Relaxed structures: In0.1875Al0.0625Ga0.75As/GaAs0.875Sb0.125 on GaAs(001)

Each layer is strained to the substrate's lattice, and an alloy is one quasirandom cell.

A superlattice of the two layers (AlAs45Ga42In5Sb3), relaxed in r2SCAN:
96
Lattice="7.9917 0 0 0 7.9917 0 0 0 34.7158" pbc="T T T"
Ga 3.94 0.019 0.744
Ga 0.03 3.987 0.708
Ga 3.978 3.981 0.661
In 0.052 7.989 0.775
As 5.977 3.915 2.054
As 5.889 0.098 2.183
As 2.031 4.001 2.157
As 2.101 7.986 2.334
Ga 5.949 2.045 3.623
In 5.957 5.963 3.634
Ga 2.038 2.046 3.653
Ga 2.054 5.946 3.667
As 7.982 2.102 4.996
As 4.001 2.023 5.127
As 0.094 5.894 5.089
As 3.92 5.988 5.221
In 0.009 0.025 6.556
Ga 3.98 0.027 6.588
Al 0.012 3.977 6.557
Ga 3.985 3.985 6.584
As 2.005 3.98 7.992
As 5.987 3.994 7.971
As 2.081 0.011 8.106
As 5.905 0.002 8.085
Ga 5.954 2.037 9.446
Ga 5.955 5.954 9.444
Ga 2.031 2.033 9.452
Ga 2.033 5.954 9.451
As 0.005 2.09 10.788
As 7.987 5.897 10.805
As 3.983 2.022 10.908
As 3.998 5.969 10.928
In 0.003 0.008 12.306
Ga 3.989 0.014 12.315
Ga 0.019 3.98 12.312
Ga 3.983 3.981 12.363
As 6.009 3.909 13.722
As 5.899 0.088 13.799
As 1.989 3.998 13.799
As 2.087 7.988 13.827
Ga 2.009 1.989 15.223
Ga 2.018 6.003 15.234
Ga 5.979 2.019 15.262
In 5.98 5.972 15.278
As 0.021 1.975 16.657
As 3.972 2 16.684
As 0.116 6.02 16.744
As 3.882 5.993 16.778
Ga 0.113 3.978 18.069
Ga 3.882 3.972 18.112
Ga 0.026 0.02 18.162
Ga 3.972 0.02 18.158
As 2.002 0.022 19.608
As 5.992 0.003 19.567
As 1.989 3.976 19.616
Sb 6.002 4.002 19.562
Ga 2.005 1.994 21.044
Ga 1.997 6 21.013
Ga 5.987 1.918 21.068
Ga 5.995 6.083 21.079
As 0.005 1.981 22.44
As 3.993 1.985 22.481
As 0.013 6.011 22.466
As 3.983 6.008 22.47
Ga 7.989 3.976 23.848
Ga 0.011 0.02 23.869
Ga 4 3.998 23.888
Ga 3.988 7.989 23.903
As 1.979 0.019 25.284
As 6.015 0.015 25.292
As 1.979 3.977 25.29
As 6.015 3.978 25.294
Ga 1.991 1.979 26.734
Ga 1.915 6.011 26.653
Ga 6.09 5.993 26.673
Ga 6 1.994 26.752
As 0.013 1.983 28.175
As 3.981 1.956 28.164
As 0.018 6.011 28.167
Sb 3.991 6.013 28.165
Ga 0.001 0.002 29.636
Ga 3.898 3.893 29.601
Ga 0.071 3.998 29.56
Ga 4.002 0.077 29.73
As 1.978 0.008 31.099
As 6.019 0.023 31.128
As 1.988 3.984 31.069
Sb 5.98 3.981 31.09
Ga 1.987 2.005 32.503
Ga 2.011 5.985 32.508
Ga 6.003 1.93 32.638
Ga 5.974 6.07 32.601
As 0.022 5.924 33.938
As 3.949 1.97 33.977
As 0.047 2.059 33.955
As 3.968 6.025 34.009
